Relaxed point defects in ZrLi2O3 (C2/c)

Each is one defect in a periodic cell, named by the atoms that it adds and removes. Nearby atoms may have rearranged, and its site needn't be the most stable one. Unless it was free, the lattice is the bulk crystal's, which may come from another functional.

One O vacancy (Li32O47Zr16, charge +2), loosely relaxed in r2SCAN:
95
Lattice="10.7393 0 0.0534 -4.0954 0 9.9844 3.322 -9.0336 5.0189" pbc="T T T"
Li 4.839 -2.331 1.326
Li 10.253 -2.289 1.321
Li 2.161 -0.669 1.284
Li 7.543 -0.65 1.302
O 5.851 -3.83 2.44
O 11.183 -3.823 2.513
O 3.007 -2.265 2.529
O 8.405 -2.251 2.512
O 0.234 -0.658 2.56
O 5.567 -0.7 2.587
Li 6.634 -2.128 3.63
Zr 6.525 -5.39 3.691
Li 1.149 -2.176 3.727
Li 9.223 -6.733 3.79
Zr 11.889 -5.353 3.797
Li 9.25 -3.822 3.753
Zr 3.872 -0.85 3.776
Zr 9.243 -0.814 3.792
Li 3.759 -3.855 3.876
O 7.505 -0.716 4.95
O 12.716 -6.794 5.043
O 7.365 -6.745 5.032
O 10.171 -5.198 4.989
O 4.869 -5.138 4.97
O 7.345 -3.795 5.024
O -0.647 -2.244 4.997
O 2.129 -0.71 4.964
O 4.549 -8.332 5.069
O 9.889 -8.347 5.124
O 1.926 -3.884 5.117
O 4.57 -2.291 5.136
Li 8.436 -5.229 6.083
Zr 5.757 -3.628 6.137
Li 2.693 -2.195 6.087
Li 5.456 -6.728 6.235
Li 2.685 -5.385 6.163
Zr 2.831 -8.209 6.266
Zr 8.145 -8.202 6.288
Li 10.86 -6.885 6.31
Zr 0.17 -3.698 6.267
Li 8.389 -2.262 6.284
Li 0.123 -0.684 6.256
Li 5.404 -0.691 6.393
O 3.584 -6.628 7.434
O 9.156 -3.823 7.436
O 6.457 -8.344 7.526
O 11.845 -8.341 7.502
O 8.984 -6.777 7.541
O 1.014 -2.288 7.514
O -1.867 -0.712 7.532
O 0.81 -5.204 7.587
O 5.978 -5.074 7.574
O 6.193 -2.237 7.599
O 3.53 -0.721 7.608
Li 1.723 -6.649 8.721
Li 4.551 -8.478 8.797
Li 9.862 -8.356 8.782
Zr 9.772 -5.333 8.781
Li -0.936 -2.192 8.763
Zr 1.761 -0.831 8.79
Zr 7.174 -0.815 8.782
Li 7.253 -6.835 8.851
Zr 4.496 -5.525 8.906
Li 6.938 -3.816 8.912
Li 4.539 -1.993 8.929
Li 1.497 -3.832 8.993
O 2.737 -5.136 9.854
O 0.04 -0.689 9.95
O 5.301 -6.867 10.044
O 10.635 -6.773 10.045
O 8.066 -5.2 9.979
O 5.163 -3.854 10.018
O 2.634 -2.25 10.007
O 5.444 -0.663 9.994
O 7.868 -8.364 10.121
O 2.497 -8.342 10.08
O -0.213 -3.828 10.053
O 7.964 -2.254 10.055
Zr 0.727 -8.221 11.211
Zr -1.93 -3.681 11.243
Zr 3.462 -3.678 11.242
Zr 6.174 -8.27 11.341
Li 8.828 -6.854 11.3
Li 0.631 -5.202 11.327
Li 6.144 -5.202 11.349
Li 3.436 -6.989 11.351
O 4.419 -8.37 12.47
O 9.777 -8.344 12.493
O 1.591 -6.799 12.49
O 6.954 -6.781 12.546
O 4.162 -5.223 12.531
O -1.215 -5.205 12.553
Li -0.289 -6.751 13.713
Li 2.371 -8.381 13.787
Li 7.786 -8.325 13.853

One O vacancy (Li32O47Zr16, charge +1, atomic moments summing to 0.4 μB), loosely relaxed in r2SCAN:
95
Lattice="10.7393 0 0.0534 -4.0954 0 9.9844 3.322 -9.0336 5.0189" pbc="T T T"
Li 2.155 -0.676 1.287
Li 7.524 -0.669 1.311
O 5.839 -3.828 2.453
O 11.186 -3.826 2.5
O 3.009 -2.259 2.529
O 8.395 -2.26 2.534
O 0.219 -0.672 2.556
O 5.57 -0.695 2.586
Zr 6.511 -5.361 3.736
Li 1.159 -2.181 3.743
Li 6.594 -2.163 3.725
Li 9.201 -6.717 3.784
Zr 11.88 -5.35 3.797
Li 9.236 -3.827 3.771
Zr 3.871 -0.838 3.779
Zr 9.234 -0.82 3.802
Li 3.752 -3.845 3.874
O 7.361 -6.766 5.02
O 4.818 -5.189 4.974
O 10.164 -5.199 4.992
O -0.671 -2.255 5.001
O 2.121 -0.701 4.953
O 7.499 -0.705 4.959
O 4.543 -8.343 5.076
O 9.901 -8.347 5.114
O 12.721 -6.783 5.051
O 1.9 -3.858 5.081
O 7.265 -3.827 5.073
O 4.605 -2.284 5.1
Li 2.755 -2.226 6.142
Li 2.819 -5.306 6.162
Li 8.35 -5.212 6.152
Zr 5.634 -3.68 6.24
Zr 2.813 -8.215 6.26
Zr 8.157 -8.208 6.281
Li 10.861 -6.869 6.309
Li 5.477 -6.793 6.252
Zr 0.168 -3.699 6.265
Li 8.308 -2.304 6.285
Li 0.113 -0.681 6.261
Li 5.396 -0.697 6.385
O 6.456 -8.353 7.498
O 11.837 -8.348 7.5
O 9 -6.781 7.532
O 3.623 -6.71 7.466
O 9.16 -3.826 7.452
O 0.979 -2.267 7.515
O -1.866 -0.705 7.536
O 0.814 -5.206 7.587
O 6.144 -5.175 7.601
O 6.238 -2.253 7.59
O 3.526 -0.692 7.585
Li 1.75 -6.665 8.733
Li -0.913 -2.188 8.749
Li 4.543 -8.409 8.75
Li 9.862 -8.355 8.784
Li 7.175 -6.741 8.787
Zr 4.481 -5.423 8.822
Zr 9.789 -5.34 8.784
Zr 1.782 -0.827 8.772
Zr 7.175 -0.817 8.789
Li 1.562 -3.837 8.946
Li 7.006 -3.832 8.904
Li 4.525 -2.059 8.876
O 2.743 -5.162 9.896
O 0.053 -0.687 9.936
O 5.308 -6.812 10.008
O 10.645 -6.775 10.049
O 8.094 -5.196 9.988
O 5.177 -3.839 10.049
O 2.623 -2.249 10.023
O 5.435 -0.678 9.977
O 7.863 -8.356 10.115
O 2.489 -8.343 10.083
O -0.198 -3.831 10.056
O 7.973 -2.256 10.054
Zr 0.734 -8.218 11.224
Zr -1.916 -3.682 11.247
Zr 6.143 -8.228 11.298
Li 3.426 -6.917 11.302
Li 8.816 -6.853 11.284
Li 0.676 -5.203 11.311
Li 6.126 -5.196 11.32
Zr 3.46 -3.686 11.258
Li 0.764 -2.33 11.298
Li 6.151 -2.311 11.302
O 4.409 -8.357 12.461
O 9.774 -8.352 12.493
O 1.586 -6.786 12.497
O 6.95 -6.772 12.536
O -1.217 -5.206 12.556
O 4.155 -5.215 12.556
Li -0.274 -6.728 13.727
Li 2.4 -8.366 13.769
Li 7.778 -8.337 13.827

One Li vacancy (Li31O48Zr16, charge -1), loosely relaxed in r2SCAN:
95
Lattice="10.7393 0 0.0534 -4.0954 0 9.9844 3.322 -9.0336 5.0189" pbc="T T T"
Li 2.136 -0.676 1.279
Li 7.586 -0.676 1.265
O 5.84 -3.83 2.452
O 11.177 -3.841 2.494
O 2.996 -2.254 2.511
O 8.374 -2.25 2.535
O 0.181 -0.707 2.547
O 5.555 -0.688 2.596
Li 3.862 -6.689 3.786
Li 9.236 -6.691 3.797
Zr 6.548 -5.331 3.776
Zr 11.93 -5.348 3.847
Li 3.783 -3.851 3.828
Li 9.251 -3.839 3.783
Li 1.138 -2.21 3.772
Li 6.529 -2.187 3.776
Zr 3.821 -0.826 3.769
Zr 9.217 -0.829 3.796
O 4.841 -5.206 4.928
O 2.103 -0.668 4.947
O 12.657 -6.885 4.985
O 7.369 -6.779 5.031
O 10.183 -5.221 5.005
O 1.799 -3.745 4.992
O 4.642 -2.269 5.023
O 7.475 -0.676 4.967
O 9.909 -8.357 5.117
O 4.535 -8.332 5.08
O 7.225 -3.825 5.099
O 10.015 -2.266 5.065
Zr 8.184 -8.216 6.291
Zr 2.815 -8.149 6.264
Li 5.494 -6.846 6.278
Li 10.875 -6.844 6.299
Li 8.164 -5.187 6.306
Zr 0.16 -3.718 6.263
Zr 5.458 -3.716 6.268
Li 2.806 -2.383 6.257
Li 8.179 -2.364 6.29
Li 0.125 -0.693 6.255
Li 5.497 -0.691 6.278
O 6.455 -8.358 7.465
O 11.831 -8.332 7.503
O 9.134 -3.827 7.486
O 3.822 -3.745 7.54
O 0.977 -2.268 7.507
O 6.343 -2.262 7.517
O 3.706 -6.883 7.601
O 8.99 -6.779 7.557
O 0.782 -5.207 7.602
O 6.185 -5.22 7.575
O -1.853 -0.677 7.564
O 3.521 -0.667 7.585
Li 1.77 -6.687 8.74
Zr 4.44 -5.348 8.736
Li 1.85 -3.853 8.691
Li 4.462 -8.354 8.772
Li 9.834 -8.352 8.807
Li 7.134 -6.696 8.788
Zr 9.819 -5.331 8.81
Li 7.115 -3.837 8.798
Li -0.906 -2.188 8.753
Li 4.483 -2.208 8.757
Zr 1.8 -0.828 8.759
Zr 7.142 -0.83 8.79
O 2.742 -5.204 9.943
O 0.068 -0.689 9.935
O 5.311 -6.757 10.039
O 8.087 -5.197 9.993
O -2.752 -2.251 9.994
O 2.627 -2.255 10.018
O 5.441 -0.706 9.984
O 2.494 -8.357 10.083
O 7.859 -8.352 10.104
O 10.658 -6.774 10.069
O -0.216 -3.831 10.08
O 5.188 -3.842 10.089
Zr 0.767 -8.213 11.256
Zr 6.136 -8.187 11.285
Li 3.453 -6.853 11.254
Li 8.817 -6.852 11.313
Li 0.762 -5.187 11.261
Li 6.136 -5.201 11.284
Zr -1.945 -3.691 11.254
Zr 3.471 -3.693 11.256
Li 0.763 -2.352 11.257
Li 6.132 -2.301 11.283
O 4.41 -8.351 12.464
O 9.777 -8.356 12.486
O 1.609 -6.775 12.502
O 6.959 -6.756 12.528
O -1.209 -5.201 12.57
O 4.18 -5.197 12.575
Li 2.429 -8.353 13.765
Li 7.802 -8.353 13.798

One Zr vacancy (Li32O48Zr15, charge -4), loosely relaxed in r2SCAN:
95
Lattice="10.7393 0 0.0534 -4.0954 0 9.9844 3.322 -9.0336 5.0189" pbc="T T T"
Li 7.907 -0.56 1.131
Li 10.23 -2.253 1.298
Li 1.815 -0.56 1.411
O 11.193 -3.813 2.444
O 5.811 -3.84 2.479
O 3.059 -2.301 2.528
O 8.379 -2.243 2.549
O 0.306 -0.852 2.649
O 5.519 -0.681 2.599
Zr 9.313 -0.688 3.626
Li 9.204 -6.654 3.816
Zr 6.494 -5.378 3.779
Zr 11.908 -5.351 3.822
Li 3.852 -3.848 3.755
Li 9.161 -3.764 3.83
Li 1.106 -2.199 3.789
Li 6.605 -2.132 3.796
Zr 3.816 -0.83 3.773
Li 3.732 -6.818 3.995
O 4.728 -8.336 4.935
O 7.458 -6.755 4.997
O 12.693 -6.73 4.969
O 4.792 -5.226 4.978
O 10.137 -5.144 4.954
O 4.653 -2.264 5.027
O -0.731 -2.238 5.035
O 2.113 -0.683 4.965
O 7.484 -0.706 4.999
O 9.939 -8.359 5.117
O 1.833 -3.79 5.059
O 7.222 -3.843 5.082
Zr 0.095 -3.672 6.225
Li 0.103 -0.683 6.229
Zr 8.184 -8.206 6.291
Li 5.109 -7.028 6.276
Li 11.262 -7.027 6.302
Li 2.823 -5.522 6.256
Li 8.176 -5.203 6.297
Zr 5.532 -3.668 6.302
Li 2.813 -2.383 6.264
Li 8.184 -2.218 6.291
Li 5.527 -0.682 6.296
O 6.425 -8.36 7.465
O 3.797 -3.789 7.469
O 9.145 -3.844 7.5
O 0.972 -2.266 7.501
O 6.359 -2.237 7.492
O -1.859 -0.706 7.528
O 11.639 -8.334 7.645
O 8.904 -6.756 7.589
O 3.678 -6.728 7.611
O 0.832 -5.227 7.553
O 6.231 -5.142 7.626
O 3.512 -0.683 7.563
Li 1.897 -6.817 8.524
Li 4.432 -8.319 8.603
Li 9.979 -8.41 8.714
Li 4.519 -2.198 8.74
Li -0.979 -2.134 8.73
Li 7.164 -6.655 8.768
Zr 9.87 -5.379 8.807
Zr 4.458 -5.349 8.762
Li 1.775 -3.851 8.774
Li 7.205 -3.763 8.752
Zr 1.809 -0.831 8.755
Zr 7.052 -0.687 8.956
O 5.319 -0.851 9.878
O 0.107 -0.681 9.929
O 5.344 -6.737 10.047
O 2.748 -5.183 9.976
O 8.122 -5.185 9.97
O -0.183 -3.84 10.048
O 2.567 -2.301 9.999
O -2.754 -2.243 9.978
O 7.85 -8.359 10.116
O 2.513 -8.322 10.069
O 10.615 -6.777 10.117
O 5.175 -3.812 10.137
Li 3.396 -6.848 11.249
Zr -1.937 -3.668 11.231
Zr 0.766 -8.289 11.255
Zr 6.136 -8.19 11.284
Li 8.874 -6.85 11.314
Li 0.759 -5.236 11.262
Li 6.137 -5.175 11.282
Zr 3.469 -3.67 11.275
Li 0.766 -2.323 11.256
O 4.42 -8.36 12.451
O 9.758 -8.32 12.496
O 1.651 -6.775 12.451
O 6.929 -6.737 12.52
O -1.215 -5.18 12.535
O 4.145 -5.185 12.597
Li 2.291 -8.41 13.852
Li 7.844 -8.318 13.953

One Zr vacancy (Li32O48Zr15, charge -3, atomic moments summing to 0.8 μB), loosely relaxed in r2SCAN:
95
Lattice="10.7393 0 0.0534 -4.0954 0 9.9844 3.322 -9.0336 5.0189" pbc="T T T"
Li 7.871 -0.589 1.135
Li 1.852 -0.593 1.409
O 11.199 -3.81 2.446
O 5.808 -3.837 2.482
O 3.051 -2.292 2.526
O 8.387 -2.239 2.55
O 0.312 -0.851 2.64
O 5.526 -0.677 2.602
Li 3.859 -3.844 3.745
Zr 9.337 -0.733 3.659
Li 9.205 -6.653 3.814
Zr 6.498 -5.369 3.776
Zr 11.908 -5.348 3.817
Li 9.142 -3.779 3.844
Li 1.146 -2.218 3.788
Li 6.593 -2.129 3.794
Zr 3.817 -0.831 3.774
Li 3.721 -6.799 3.97
O 4.69 -8.333 4.957
O 7.436 -6.765 4.997
O 12.694 -6.728 4.969
O 4.792 -5.222 4.976
O 10.14 -5.147 4.961
O 4.658 -2.261 5.028
O -0.73 -2.237 5.033
O 2.11 -0.681 4.96
O 7.502 -0.693 4.975
O 9.939 -8.359 5.118
O 1.831 -3.789 5.059
O 7.225 -3.839 5.082
Zr 0.104 -3.68 6.235
Li 0.15 -0.682 6.209
Zr 8.185 -8.208 6.29
Li 5.151 -6.996 6.298
Li 11.223 -6.997 6.283
Li 2.82 -5.503 6.259
Li 8.177 -5.205 6.296
Zr 5.52 -3.679 6.295
Li 2.812 -2.383 6.264
Li 8.183 -2.25 6.29
Li 5.48 -0.681 6.315
O 6.427 -8.36 7.463
O 3.795 -3.788 7.469
O 9.139 -3.839 7.5
O 0.968 -2.261 7.501
O 6.355 -2.236 7.494
O 11.675 -8.332 7.625
O 8.926 -6.765 7.587
O 3.678 -6.727 7.609
O 0.833 -5.223 7.553
O 6.228 -5.147 7.619
O -1.878 -0.692 7.557
O 3.516 -0.682 7.569
Li 1.908 -6.801 8.548
Li 4.451 -8.312 8.611
Li 9.92 -8.39 8.746
Li 7.223 -3.78 8.738
Li 4.478 -2.219 8.741
Li -0.966 -2.132 8.733
Li 7.162 -6.655 8.769
Zr 9.868 -5.369 8.804
Zr 4.461 -5.348 8.762
Li 1.767 -3.847 8.784
Zr 1.807 -0.831 8.755
Zr 7.027 -0.739 8.918
O 5.315 -0.85 9.887
O 0.099 -0.676 9.926
O 5.342 -6.737 10.045
O 2.749 -5.184 9.979
O 8.125 -5.185 9.968
O -0.182 -3.838 10.046
O 2.575 -2.293 10.001
O 7.979 -2.24 10.031
O 7.853 -8.357 10.114
O 2.514 -8.331 10.071
O 10.623 -6.783 10.103
O 5.167 -3.809 10.135
Zr -1.927 -3.672 11.227
Zr 0.765 -8.268 11.255
Zr 6.135 -8.183 11.283
Li 3.407 -6.845 11.251
Li 8.863 -6.847 11.313
Li 0.76 -5.228 11.261
Li 6.138 -5.174 11.281
Zr 3.457 -3.672 11.284
Li 0.765 -2.318 11.256
Li 6.135 -2.267 11.284
O 4.417 -8.357 12.452
O 9.755 -8.333 12.496
O 1.645 -6.783 12.466
O 6.93 -6.738 12.52
O -1.214 -5.183 12.532
O 4.145 -5.185 12.598
Li 2.356 -8.389 13.816
Li 7.821 -8.31 13.949

One interstitial O atom (Li32O49Zr16, charge -2), loosely relaxed in r2SCAN:
97
Lattice="10.7393 0 0.0534 -4.0954 0 9.9844 3.322 -9.0336 5.0189" pbc="T T T"
Li 7.739 -0.664 1.12
Li 2.119 -0.711 1.191
O 5.714 -3.86 2.519
O 11.215 -3.818 2.491
O 2.996 -2.258 2.488
O 8.359 -2.25 2.533
O 0.282 -0.664 2.476
O 5.525 -0.7 2.568
Li 1.179 -2.192 3.721
Zr 9.301 -0.766 3.708
Li 9.139 -6.685 3.824
Zr 6.388 -5.389 3.843
Zr 11.9 -5.335 3.786
Li 3.877 -3.815 3.807
Li 6.596 -2.033 3.756
Zr 3.821 -0.834 3.766
Li 9.002 -3.839 3.925
O 7.536 -0.502 4.619
O 2.032 -6.756 4.946
O 2.081 -0.663 4.906
O 4.538 -8.448 4.951
O 10.181 -5.207 4.981
O 1.841 -3.807 5.03
O 4.567 -2.256 5.037
O 10.006 -2.257 5.044
O 9.883 -8.341 5.085
O 7.308 -6.799 5.062
O 4.787 -5.119 5.052
O 7.267 -3.861 5.096
Zr 2.952 -8.159 6.178
Li 3.079 -5.164 6.155
Zr 0.143 -3.7 6.234
Li 2.839 -2.372 6.226
Li 8.339 -2.409 6.162
Zr 8.17 -8.218 6.286
Li 10.93 -6.877 6.261
Li 8.098 -5.243 6.35
Li 0.014 -0.654 6.305
Li 5.254 -0.508 6.312
Li 5.553 -6.701 6.396
Zr 5.663 -3.43 6.393
O 6.7 -1.635 6.635
O 11.919 -8.313 7.377
O 3.729 -3.829 7.417
O 6.446 -8.348 7.461
O 9.081 -6.805 7.526
O 3.753 -6.737 7.479
O 6.31 -5.287 7.513
O 0.859 -5.193 7.539
O 9.143 -3.851 7.479
O 0.959 -2.253 7.483
O 3.515 -0.661 7.546
O -1.826 -0.696 7.554
O 5.915 -2.954 8.42
Li 10.007 -8.303 8.549
Li 4.624 -8.219 8.623
Li 1.952 -3.86 8.623
Zr 6.971 -1.109 8.63
Li 2.021 -6.662 8.735
Li 7.44 -4.006 8.679
Li -0.928 -2.137 8.742
Zr 1.766 -0.805 8.734
Li 7.195 -6.728 8.813
Zr 9.95 -5.375 8.823
Zr 4.666 -5.092 8.795
Li 4.299 -2.086 8.85
O 2.796 -5.174 9.889
O 8.183 -5.236 9.944
O -2.663 -2.269 9.929
O 0.07 -0.709 9.942
O 5.382 -0.664 9.924
O 5.317 -6.752 9.963
O 2.65 -2.248 9.979
O 2.461 -8.352 10.096
O 7.797 -8.313 10.087
O 10.656 -6.78 10.097
O -0.177 -3.848 10.077
O 5.117 -4 10.472
Zr 0.624 -8.397 11.234
Zr 6.045 -8.163 11.223
Li 3.27 -6.863 11.25
Li 8.792 -6.817 11.233
Zr -1.933 -3.696 11.205
Li 0.7 -2.322 11.241
Zr 3.327 -3.732 11.324
Li 6.044 -2.472 11.294
Li 0.588 -5.306 11.388
Li 5.891 -5.244 11.588
O 4.387 -8.349 12.447
O 9.678 -8.279 12.521
O 1.488 -6.808 12.509
O 6.898 -6.745 12.53
O -1.217 -5.208 12.53
O 4.057 -5.239 12.671
Li -0.324 -6.85 13.615
Li 7.887 -8.309 13.693
Li 2.153 -8.406 13.863

One interstitial O atom (Li32O49Zr16, charge -1, atomic moments summing to 0.9 μB), loosely relaxed in r2SCAN:
97
Lattice="10.7393 0 0.0534 -4.0954 0 9.9844 3.322 -9.0336 5.0189" pbc="T T T"
Li 2.145 -0.699 1.214
Li 7.677 -0.664 1.175
O 5.756 -3.843 2.491
O 11.196 -3.826 2.472
O 3 -2.258 2.495
O 8.369 -2.256 2.522
O 0.249 -0.674 2.503
O 5.546 -0.69 2.579
Li 1.171 -2.191 3.73
Zr 9.268 -0.791 3.727
Li 9.171 -6.695 3.801
Zr 6.444 -5.361 3.819
Zr 11.891 -5.333 3.783
Li 3.867 -3.818 3.774
Li 6.564 -2.098 3.764
Zr 3.832 -0.842 3.761
Li 9.071 -3.848 3.869
O 7.527 -0.565 4.772
O 2.096 -0.682 4.923
O 4.543 -8.398 4.995
O 2.021 -6.753 4.963
O 4.787 -5.152 5.017
O 10.171 -5.208 4.976
O 1.842 -3.812 5.034
O 4.575 -2.293 5.01
O 10.008 -2.263 5.042
O 9.897 -8.341 5.091
O 7.314 -6.796 5.051
O 7.252 -3.871 5.079
Li 3.002 -5.171 6.125
Zr 2.891 -8.187 6.199
Zr 0.141 -3.704 6.232
Li 2.824 -2.358 6.218
Li 8.32 -2.405 6.156
Zr 8.182 -8.215 6.289
Li 10.901 -6.857 6.275
Li 5.547 -6.767 6.342
Li 8.132 -5.235 6.318
Li 0.059 -0.669 6.284
Li 5.324 -0.517 6.303
Zr 5.581 -3.553 6.354
O 6.65 -1.77 6.702
O 11.878 -8.32 7.435
O 3.74 -3.857 7.42
O 6.449 -8.352 7.463
O 3.701 -6.775 7.508
O 9.048 -6.791 7.532
O 6.234 -5.263 7.542
O 0.84 -5.195 7.543
O 9.13 -3.846 7.473
O 0.959 -2.257 7.484
O -1.83 -0.661 7.559
O 3.524 -0.668 7.559
O 5.998 -2.753 8.334
Li 4.567 -8.312 8.678
Li 9.953 -8.327 8.655
Li 1.872 -6.697 8.741
Li 7.345 -3.997 8.712
Li 1.893 -3.846 8.656
Zr 7.066 -0.964 8.673
Zr 1.767 -0.808 8.74
Li 7.18 -6.729 8.81
Zr 9.903 -5.353 8.805
Zr 4.514 -5.284 8.763
Li -0.918 -2.155 8.756
Li 4.33 -2.1 8.873
O 2.746 -5.202 9.913
O 0.071 -0.702 9.943
O -0.063 -6.766 10.007
O 5.292 -6.783 9.999
O 8.158 -5.224 9.957
O -2.665 -2.22 9.965
O 2.644 -2.249 9.983
O 5.4 -0.642 9.952
O 2.491 -8.346 10.078
O 7.817 -8.324 10.088
O -0.188 -3.831 10.061
O 5.122 -3.95 10.268
Zr 0.733 -8.264 11.24
Li 8.807 -6.816 11.243
Zr -1.932 -3.677 11.209
Li 0.725 -2.327 11.241
Zr 6.08 -8.192 11.253
Li 3.373 -6.852 11.254
Li 0.65 -5.234 11.334
Zr 3.373 -3.722 11.295
Li 6.077 -2.418 11.264
Li 5.979 -5.219 11.435
O 4.397 -8.352 12.45
O 9.744 -8.286 12.506
O 1.537 -6.772 12.494
O 6.925 -6.757 12.527
O -1.216 -5.197 12.532
O 4.098 -5.226 12.613
Li 7.844 -8.313 13.733
Li -0.308 -6.784 13.66
Li 2.229 -8.379 13.876

One interstitial Li atom (Li33O48Zr16, charge +1), loosely relaxed in r2SCAN:
97
Lattice="10.7393 0 0.0534 -4.0954 0 9.9844 3.322 -9.0336 5.0189" pbc="T T T"
Li 7.723 -0.711 1.12
Li 4.86 -2.328 1.313
Li 2.145 -0.67 1.269
O 5.82 -3.816 2.493
O 11.19 -3.814 2.5
O 3.004 -2.265 2.538
O 8.419 -2.258 2.507
O 0.244 -0.674 2.514
O 5.545 -0.666 2.642
Li 3.859 -3.831 3.748
Li 9.209 -6.692 3.845
Li 3.868 -6.639 3.783
Zr 6.556 -5.313 3.813
Zr 11.894 -5.308 3.83
Li 9.253 -3.837 3.766
Li 1.178 -2.219 3.768
Li 6.527 -2.12 3.792
Zr 9.277 -0.86 3.755
Zr 3.793 -0.818 3.792
O 7.554 -0.632 4.88
O 4.545 -8.325 5.019
O 1.98 -6.762 5.005
O 4.801 -5.191 4.957
O 10.162 -5.21 5.003
O -0.691 -2.273 4.991
O 2.066 -0.679 4.983
O 9.913 -8.359 5.113
O 7.353 -6.767 5.063
O 1.841 -3.822 5.094
O 7.225 -3.809 5.119
O 4.64 -2.215 5.092
Zr 2.86 -8.179 6.241
Li 10.872 -6.811 6.249
Li 8.176 -2.341 6.247
Li 0.266 -0.729 6.164
Zr 8.173 -8.221 6.31
Li 5.53 -6.818 6.308
Li 2.783 -5.184 6.297
Li 8.181 -5.207 6.323
Zr 0.101 -3.71 6.283
Zr 5.482 -3.703 6.28
Li 2.769 -2.369 6.276
Li 5.12 -0.881 6.657
O 11.87 -8.362 7.445
O 6.448 -8.338 7.485
O 3.645 -6.758 7.52
O 9.077 -6.805 7.53
O 9.129 -3.859 7.514
O 3.76 -3.831 7.47
O 0.951 -2.269 7.51
O 0.833 -5.212 7.587
O 6.199 -5.208 7.6
O 6.279 -2.271 7.561
O -1.833 -0.704 7.554
O 3.484 -0.672 7.611
Li 10.211 -8.355 8.284
Li 1.834 -6.682 8.721
Li -0.931 -2.195 8.745
Zr 7.134 -0.807 8.743
Li 4.44 -8.334 8.8
Li 7.131 -6.711 8.838
Zr 9.852 -5.384 8.84
Zr 4.474 -5.321 8.785
Li 1.772 -3.847 8.783
Li 7.192 -3.836 8.759
Li 4.459 -2.237 8.837
Zr 1.747 -0.841 8.776
O 5.423 -0.657 9.944
O 2.587 -8.355 10.035
O 10.65 -6.877 10.047
O 2.744 -5.209 9.972
O 8.121 -5.215 10.007
O 2.628 -2.254 10.019
O 7.984 -2.249 10.015
O 0.049 -0.697 9.976
O 7.75 -8.317 10.131
O 5.279 -6.746 10.066
O -0.191 -3.858 10.084
O 5.163 -3.814 10.093
Li 9.48 -8.49 10.311
Zr -1.93 -3.666 11.228
Li 6.138 -2.342 11.247
Zr 0.974 -8.213 11.284
Zr 6.072 -8.173 11.326
Li 3.513 -6.756 11.28
Li 0.736 -5.185 11.315
Li 6.117 -5.169 11.303
Zr 3.433 -3.689 11.277
Li 8.75 -6.68 11.459
O 9.803 -8.436 12.301
O 4.37 -8.346 12.497
O 1.607 -6.745 12.526
O 6.96 -6.762 12.568
O -1.221 -5.202 12.558
O 4.162 -5.196 12.593
Li 2.406 -8.35 13.846
Li 7.63 -8.311 13.915

One interstitial Zr atom (Li32O48Zr17, charge +4), loosely relaxed in r2SCAN:
97
Lattice="10.7393 0 0.0534 -4.0954 0 9.9844 3.322 -9.0336 5.0189" pbc="T T T"
Li 2.385 -0.769 1.064
Li 7.144 -0.981 1.679
O 5.839 -3.854 2.427
O 3.02 -2.315 2.435
O 11.197 -3.867 2.476
O 0.166 -0.746 2.549
O 8.28 -2.309 2.585
O 5.517 -0.698 2.567
Zr 3.689 -0.846 3.601
Li 3.911 -6.643 3.717
Zr 6.594 -5.349 3.727
Li 3.833 -3.913 3.702
Li 9.248 -3.857 3.739
Li 6.473 -2.358 3.713
Li 1.076 -2.262 3.679
Zr 9.186 -0.869 3.712
Li 9.234 -6.733 3.796
Zr 11.893 -5.386 3.803
O 4.815 -5.263 4.901
O 2.1 -0.688 4.911
O 4.645 -8.386 5.038
O 9.843 -8.332 5.016
O 12.663 -6.934 5.015
O 7.365 -6.796 4.992
O 10.168 -5.226 4.975
O 1.875 -3.878 5.031
O 4.703 -2.251 4.996
O 10.01 -2.27 5.006
O 7.342 -0.669 5.005
O 7.224 -3.861 5.065
Li 11.509 -8.684 5.383
Li 5.598 -6.895 6.205
Li 8.3 -5.209 6.196
Zr 5.498 -3.895 6.233
Zr 0.138 -3.687 6.197
Li 2.782 -2.428 6.201
Li 0.138 -0.735 6.194
Zr 5.535 -0.741 6.169
Zr 2.989 -8.227 6.268
Zr 8.205 -8.184 6.252
Li 2.696 -5.225 6.341
Li 8.253 -2.429 6.251
Li 10.862 -6.696 6.356
O 11.804 -8.491 7.306
O 6.437 -8.376 7.378
O 3.788 -3.868 7.42
O 1.048 -2.287 7.444
O 6.336 -2.231 7.421
O 3.732 -0.66 7.43
O 3.624 -6.785 7.518
O 9.051 -6.789 7.497
O 0.867 -5.228 7.501
O 9.175 -3.831 7.452
O -1.8 -0.677 7.472
O 6.217 -5.247 7.572
Li 9.848 -8.283 8.695
Li 1.814 -6.666 8.72
Li 7.19 -6.655 8.734
Li 1.85 -3.863 8.661
Li -0.811 -2.294 8.723
Zr 1.787 -0.875 8.734
Zr 4.473 -5.342 8.768
Zr 9.892 -5.335 8.758
Li 7.208 -3.911 8.763
Li 4.549 -2.208 8.845
Zr 7.331 -0.879 8.818
Li 4.345 -8.366 8.852
O 8.149 -5.257 9.932
O 2.75 -5.215 9.923
O 0.105 -0.742 9.878
O 5.557 -0.688 9.861
O 2.5 -8.366 9.968
O 7.883 -8.384 10.039
O 5.291 -6.79 9.989
O 10.708 -6.8 9.997
O -0.177 -3.853 10.027
O 8.038 -2.323 9.994
O 2.707 -2.204 10.007
O 5.196 -3.835 10.052
Zr 6.053 -8.169 11.239
Zr 0.913 -8.147 11.203
Li 3.493 -6.767 11.242
Li 8.837 -6.696 11.21
Li 0.823 -5.178 11.182
Zr -1.923 -3.793 11.217
Zr 3.465 -3.722 11.221
Li 0.72 -2.418 11.199
Li 6.181 -2.37 11.209
Li 6.099 -5.199 11.319
O 4.428 -8.385 12.427
O 9.794 -8.382 12.406
O 1.633 -6.778 12.474
O 7.021 -6.805 12.455
O -1.213 -5.267 12.527
O 4.194 -5.24 12.517
Li 8.145 -8.187 13.417
Li 2.527 -8.358 13.689
